Relaxed structures from a DFT study of CH3CNC adsorbed on Ru(10-15)

They can include metastable forms and reference structures, such as a clean host or a free molecule. Learned potentials proposed many of the starting structures, and made any amorphous part.

A slab (C3H3NRu80), relaxed in rev-vdW-DF2 with the first 40 atoms held:
87
Lattice="12.5651 0 0 -1.1695 10.7792 0 0 0 25" pbc="T T F"
Ru 6.883 0.747 6
Ru 6.591 3.442 6
Ru 6.299 6.136 6
Ru 6.006 8.831 6
Ru 0.308 0.034 6.134
Ru 0.016 2.728 6.134
Ru -0.276 5.423 6.134
Ru -0.569 8.118 6.134
Ru 4.544 1.856 6.803
Ru 4.252 4.551 6.803
Ru 3.96 7.246 6.803
Ru 3.667 9.941 6.803
Ru 10.535 1.143 6.937
Ru 10.242 3.838 6.937
Ru 9.95 6.533 6.937
Ru 9.657 9.227 6.937
Ru 2.498 0.271 7.607
Ru 2.205 2.966 7.607
Ru 1.913 5.661 7.607
Ru 1.621 8.355 7.607
Ru 8.196 2.252 7.741
Ru 7.903 4.947 7.741
Ru 7.611 7.642 7.741
Ru 7.318 10.337 7.741
Ru 0.159 1.381 8.411
Ru -0.134 4.075 8.411
Ru -0.426 6.77 8.411
Ru -0.718 9.465 8.411
Ru 6.149 0.667 8.544
Ru 5.857 3.362 8.544
Ru 5.564 6.057 8.544
Ru 5.272 8.752 8.544
Ru 10.385 2.49 9.214
Ru 10.092 5.185 9.214
Ru 9.8 7.88 9.214
Ru 9.508 10.574 9.214
Ru 3.81 1.777 9.348
Ru 3.518 4.471 9.348
Ru 3.225 7.166 9.348
Ru 2.933 9.861 9.348
Ru 8.346 0.904 10.008
Ru 8.054 3.599 10.018
Ru 7.749 6.299 10
Ru 7.467 8.983 10.01
Ru 1.77 0.194 10.114
Ru 1.475 2.892 10.117
Ru 1.183 5.578 10.11
Ru 0.889 8.282 10.11
Ru 5.995 2.006 10.799
Ru 5.715 4.712 10.799
Ru 5.417 7.405 10.793
Ru 5.12 10.107 10.795
Ru 11.97 1.298 10.936
Ru 11.672 4.003 10.947
Ru 11.089 9.381 10.942
Ru 11.404 6.684 10.959
Ru 3.931 0.43 11.635
Ru 3.64 3.116 11.641
Ru 3.346 5.811 11.632
Ru 3.053 8.514 11.642
Ru 9.627 2.401 11.74
Ru 9.364 5.049 11.742
Ru 8.754 10.482 11.744
Ru 9.076 7.84 11.786
Ru 1.571 1.546 12.322
Ru 1.277 4.238 12.344
Ru 1.038 6.924 12.312
Ru 0.726 9.642 12.337
Ru 7.555 0.818 12.474
Ru 7.242 3.48 12.474
Ru 6.65 8.933 12.475
Ru 6.923 6.2 12.586
Ru 11.891 2.641 13.085
Ru 11.424 8.035 13.121
Ru 11.012 10.749 13.089
Ru 5.314 1.933 13.235
Ru 5.011 4.623 13.231
Ru 11.667 5.378 13.165
C 8.824 6.363 13.225
Ru 4.725 7.332 13.229
Ru 4.433 10.023 13.231
N 9.496 6.215 14.365
C 10.678 6.836 14.598
C 11.158 6.875 16.023
H -0.375 7.24 16.089
H 11.101 5.87 16.475
H 10.506 7.541 16.614

A slab (C3H3NRu80), relaxed in rev-vdW-DF2 with the first 40 atoms held:
87
Lattice="12.5651 0 0 -1.1695 10.7792 0 0 0 25" pbc="T T F"
Ru 6.883 0.747 6
Ru 6.591 3.442 6
Ru 6.299 6.136 6
Ru 6.006 8.831 6
Ru 0.308 0.034 6.134
Ru 0.016 2.728 6.134
Ru -0.276 5.423 6.134
Ru -0.569 8.118 6.134
Ru 4.544 1.856 6.803
Ru 4.252 4.551 6.803
Ru 3.96 7.246 6.803
Ru 3.667 9.941 6.803
Ru 10.535 1.143 6.937
Ru 10.242 3.838 6.937
Ru 9.95 6.533 6.937
Ru 9.657 9.227 6.937
Ru 2.498 0.271 7.607
Ru 2.205 2.966 7.607
Ru 1.913 5.661 7.607
Ru 1.621 8.355 7.607
Ru 8.196 2.252 7.741
Ru 7.903 4.947 7.741
Ru 7.611 7.642 7.741
Ru 7.318 10.337 7.741
Ru 0.159 1.381 8.411
Ru -0.134 4.075 8.411
Ru -0.426 6.77 8.411
Ru -0.718 9.465 8.411
Ru 6.149 0.667 8.544
Ru 5.857 3.362 8.544
Ru 5.564 6.057 8.544
Ru 5.272 8.752 8.544
Ru 10.385 2.49 9.214
Ru 10.092 5.185 9.214
Ru 9.8 7.88 9.214
Ru 9.508 10.574 9.214
Ru 3.81 1.777 9.348
Ru 3.518 4.471 9.348
Ru 3.225 7.166 9.348
Ru 2.933 9.861 9.348
Ru 8.347 0.908 10.008
Ru 8.05 3.607 10.01
Ru 7.749 6.29 10.001
Ru 7.469 8.992 10.017
Ru 1.767 0.185 10.116
Ru 1.48 2.884 10.114
Ru 1.183 5.575 10.112
Ru 0.889 8.28 10.108
Ru 5.996 2.006 10.799
Ru 5.714 4.709 10.793
Ru 5.42 7.403 10.799
Ru 5.12 10.108 10.795
Ru 11.969 1.3 10.936
Ru 11.673 3.995 10.943
Ru 11.091 9.373 10.946
Ru 11.402 6.696 10.959
Ru 3.932 0.431 11.637
Ru 3.638 3.115 11.64
Ru 3.346 5.814 11.635
Ru 3.054 8.52 11.639
Ru 9.63 2.419 11.742
Ru 9.06 7.856 11.742
Ru 8.747 10.5 11.741
Ru 9.377 5.068 11.787
Ru 1.574 1.521 12.321
Ru 1.317 4.207 12.337
Ru 1.038 6.935 12.312
Ru 0.694 9.604 12.344
Ru 7.555 0.823 12.473
Ru 7.242 3.482 12.475
Ru 6.65 8.934 12.473
Ru 6.921 6.213 12.587
Ru 11.894 2.642 13.089
Ru 11.714 5.381 13.121
Ru 11.011 10.749 13.084
Ru 5.314 1.94 13.235
Ru 5.016 4.632 13.229
C 8.813 6.456 13.226
Ru 4.715 7.34 13.23
Ru 11.377 8.029 13.165
Ru 4.434 10.032 13.232
N 9.437 6.745 14.366
C 10.725 6.393 14.595
C 11.206 6.458 16.019
H -0.276 6.296 16.083
H 10.963 7.439 16.461
H 10.693 5.687 16.619

A slab (C3H3NRu80), relaxed in rev-vdW-DF2 with the first 40 atoms held:
87
Lattice="12.5651 0 0 -1.1695 10.7792 0 0 0 25" pbc="T T F"
Ru 6.883 0.747 6
Ru 6.591 3.442 6
Ru 6.299 6.136 6
Ru 6.006 8.831 6
Ru 0.308 0.034 6.134
Ru 0.016 2.728 6.134
Ru -0.276 5.423 6.134
Ru -0.569 8.118 6.134
Ru 4.544 1.856 6.803
Ru 4.252 4.551 6.803
Ru 3.96 7.246 6.803
Ru 3.667 9.941 6.803
Ru 10.535 1.143 6.937
Ru 10.242 3.838 6.937
Ru 9.95 6.533 6.937
Ru 9.657 9.227 6.937
Ru 2.498 0.271 7.607
Ru 2.205 2.966 7.607
Ru 1.913 5.661 7.607
Ru 1.621 8.355 7.607
Ru 8.196 2.252 7.741
Ru 7.903 4.947 7.741
Ru 7.611 7.642 7.741
Ru 7.318 10.337 7.741
Ru 0.159 1.381 8.411
Ru -0.134 4.075 8.411
Ru -0.426 6.77 8.411
Ru -0.718 9.465 8.411
Ru 6.149 0.667 8.544
Ru 5.857 3.362 8.544
Ru 5.564 6.057 8.544
Ru 5.272 8.752 8.544
Ru 10.385 2.49 9.214
Ru 10.092 5.185 9.214
Ru 9.8 7.88 9.214
Ru 9.508 10.574 9.214
Ru 3.81 1.777 9.348
Ru 3.518 4.471 9.348
Ru 3.225 7.166 9.348
Ru 2.933 9.861 9.348
Ru 8.35 0.904 10.005
Ru 8.056 3.598 10.004
Ru 7.761 6.294 10.014
Ru 7.47 8.997 10.004
Ru 1.77 0.191 10.118
Ru 1.479 2.885 10.119
Ru 1.163 5.579 10.109
Ru 0.894 8.279 10.118
Ru 5.998 2.018 10.796
Ru 5.704 4.715 10.796
Ru 5.413 7.4 10.798
Ru 5.121 10.096 10.797
Ru 11.968 1.298 10.934
Ru 11.683 3.995 10.93
Ru 11.387 6.686 10.931
Ru 11.092 9.387 10.932
Ru 3.647 3.113 11.64
Ru 3.381 5.819 11.617
Ru 3.06 8.519 11.641
Ru 3.924 0.425 11.653
Ru 9.624 2.399 11.742
Ru 9.026 7.802 11.746
Ru 8.755 10.495 11.738
Ru 9.306 5.099 11.767
Ru 1.577 1.538 12.329
Ru 0.697 9.613 12.329
Ru 1.267 4.179 12.41
Ru 0.959 6.969 12.408
Ru 7.556 0.822 12.464
Ru 7.257 3.525 12.479
Ru 7.003 6.212 12.464
Ru 6.675 8.895 12.478
Ru 11.879 2.651 13.076
Ru 11.474 5.332 13.082
Ru 11.285 8.045 13.073
Ru 11.022 10.739 13.079
Ru 5.323 1.942 13.228
Ru 4.449 10.023 13.23
Ru 5.045 4.554 13.294
Ru 4.732 7.412 13.295
C 2.244 5.7 13.375
N 2.858 5.776 14.537
C 4.214 5.904 14.681
C 4.763 5.96 16.086
H 5.852 6.088 16.079
H 4.516 5.033 16.629
H 4.31 6.8 16.638

A slab (C3H3NRu80), relaxed in rev-vdW-DF2 with the first 40 atoms held:
87
Lattice="12.5651 0 0 -1.1695 10.7792 0 0 0 25" pbc="T T F"
Ru 6.883 0.747 6
Ru 6.591 3.442 6
Ru 6.299 6.136 6
Ru 6.006 8.831 6
Ru 0.308 0.034 6.134
Ru 0.016 2.728 6.134
Ru -0.276 5.423 6.134
Ru -0.569 8.118 6.134
Ru 4.544 1.856 6.803
Ru 4.252 4.551 6.803
Ru 3.96 7.246 6.803
Ru 3.667 9.941 6.803
Ru 10.535 1.143 6.937
Ru 10.242 3.838 6.937
Ru 9.95 6.533 6.937
Ru 9.657 9.227 6.937
Ru 2.498 0.271 7.607
Ru 2.205 2.966 7.607
Ru 1.913 5.661 7.607
Ru 1.621 8.355 7.607
Ru 8.196 2.252 7.741
Ru 7.903 4.947 7.741
Ru 7.611 7.642 7.741
Ru 7.318 10.337 7.741
Ru 0.159 1.381 8.411
Ru -0.134 4.075 8.411
Ru -0.426 6.77 8.411
Ru -0.718 9.465 8.411
Ru 6.149 0.667 8.544
Ru 5.857 3.362 8.544
Ru 5.564 6.057 8.544
Ru 5.272 8.752 8.544
Ru 10.385 2.49 9.214
Ru 10.092 5.185 9.214
Ru 9.8 7.88 9.214
Ru 9.508 10.574 9.214
Ru 3.81 1.777 9.348
Ru 3.518 4.471 9.348
Ru 3.225 7.166 9.348
Ru 2.933 9.861 9.348
Ru 8.353 0.906 10.012
Ru 8.05 3.602 10.011
Ru 7.743 6.293 10.007
Ru 7.467 8.989 10.011
Ru 1.767 0.195 10.108
Ru 1.475 2.882 10.107
Ru 1.185 5.578 10.12
Ru 0.895 8.278 10.119
Ru 6.006 2.008 10.799
Ru 5.704 4.704 10.785
Ru 5.409 7.409 10.786
Ru 5.128 10.109 10.797
Ru 11.964 1.298 10.944
Ru 11.683 4 10.941
Ru 11.404 6.69 10.919
Ru 11.101 9.378 10.94
Ru 3.926 0.428 11.643
Ru 3.34 5.821 11.634
Ru 9.63 2.415 11.743
Ru 3.634 3.119 11.653
Ru 9.347 5.111 11.744
Ru 9.058 7.793 11.743
Ru 3.049 8.504 11.656
Ru 8.755 10.485 11.744
Ru 1.574 1.534 12.325
Ru 1.325 4.208 12.319
Ru 0.996 6.923 12.33
Ru 0.74 9.643 12.316
Ru 7.563 0.822 12.474
Ru 7.243 3.503 12.473
Ru 6.953 6.209 12.54
Ru 6.657 8.914 12.472
Ru 11.903 2.674 13.08
Ru 11.576 5.354 13.1
Ru 11.285 8.034 13.1
Ru 11.033 10.719 13.08
Ru 5.319 1.937 13.23
Ru 4.991 4.609 13.229
Ru 4.696 7.349 13.233
Ru 4.439 10.029 13.228
C 9.841 6.518 13.418
C 7.76 6.301 14.446
N 9.054 6.436 14.513
C 6.979 6.226 15.724
H 6.415 5.278 15.774
H 6.237 7.042 15.769
H 7.644 6.296 16.599
